Relaxed crystal structures

SrMoF6 (I4/m), relaxed in r2SCAN:
{"group": "I4/m", "cell": {"a": 6.165, "c": 8.743}, "sites": [["Sr", "2a", 0, 0, 0], ["Mo", "2b", 0, 0, 0.5], ["F", "4e", 0, 0, 0.2782], ["F", "8h", 0.2555, 0.2944, 0]]}

CsMo2F7 (P4/mmm), relaxed in r2SCAN:
{"group": "P4/mmm", "cell": {"a": 4.095, "c": 10.84}, "sites": [["Mo", "2g", 0, 0, 0.1901], ["Cs", "1d", 0.5, 0.5, 0.5], ["F", "1a", 0, 0, 0], ["F", "4i", 0, 0.5, 0.1942], ["F", "2g", 0, 0, 0.3749]]}

CsMo2F7 (P4/nbm), relaxed in r2SCAN:
{"group": "P4/nbm", "origin": 2, "cell": {"a": 5.644, "c": 10.889}, "sites": [["Cs", "2c", 0.75, 0.25, 0], ["Mo", "4g", 0.25, 0.25, 0.311], ["F", "2b", 0.25, 0.25, 0.5], ["F", "4g", 0.25, 0.25, 0.1267], ["F", "8m", 0.0622, 0.9378, 0.3069]]}

KZnMoF6 (P4/nmm), relaxed in r2SCAN:
{"group": "P4/nmm", "origin": 2, "cell": {"a": 5.76, "c": 8.225}, "sites": [["Mo", "2a", 0.75, 0.25, 0], ["Zn", "2b", 0.75, 0.25, 0.5], ["K", "2c", 0.25, 0.25, 0.295], ["F", "4d", 0, 0, 0], ["F", "4e", 0, 0, 0.5], ["F", "4f", 0.75, 0.25, 0.2467]]}

KZnMoF6 (Pmma), relaxed in r2SCAN:
{"group": "Pmma", "cell": {"a": 5.689, "b": 4.075, "c": 11.652}, "sites": [["Mo", "2e", 0.25, 0, 0.1262], ["Zn", "2e", 0.25, 0, 0.6253], ["K", "2f", 0.25, 0.5, 0.3843], ["F", "2a", 0, 0, 0], ["F", "2c", 0, 0, 0.5], ["F", "4i", 0.013, 0, 0.2578], ["F", "2f", 0.25, 0.5, 0.1314], ["F", "2f", 0.25, 0.5, 0.6184]]}

KMgMoF6 (Pmma), relaxed in r2SCAN:
{"group": "Pmma", "cell": {"a": 5.619, "b": 4.062, "c": 11.573}, "sites": [["Mo", "2e", 0.25, 0, 0.1283], ["Mg", "2e", 0.25, 0, 0.6227], ["K", "2f", 0.25, 0.5, 0.3839], ["F", "2a", 0, 0, 0], ["F", "2c", 0, 0, 0.5], ["F", "4i", 0.0089, 0, 0.2602], ["F", "2f", 0.25, 0.5, 0.1332], ["F", "2f", 0.25, 0.5, 0.6171]]}
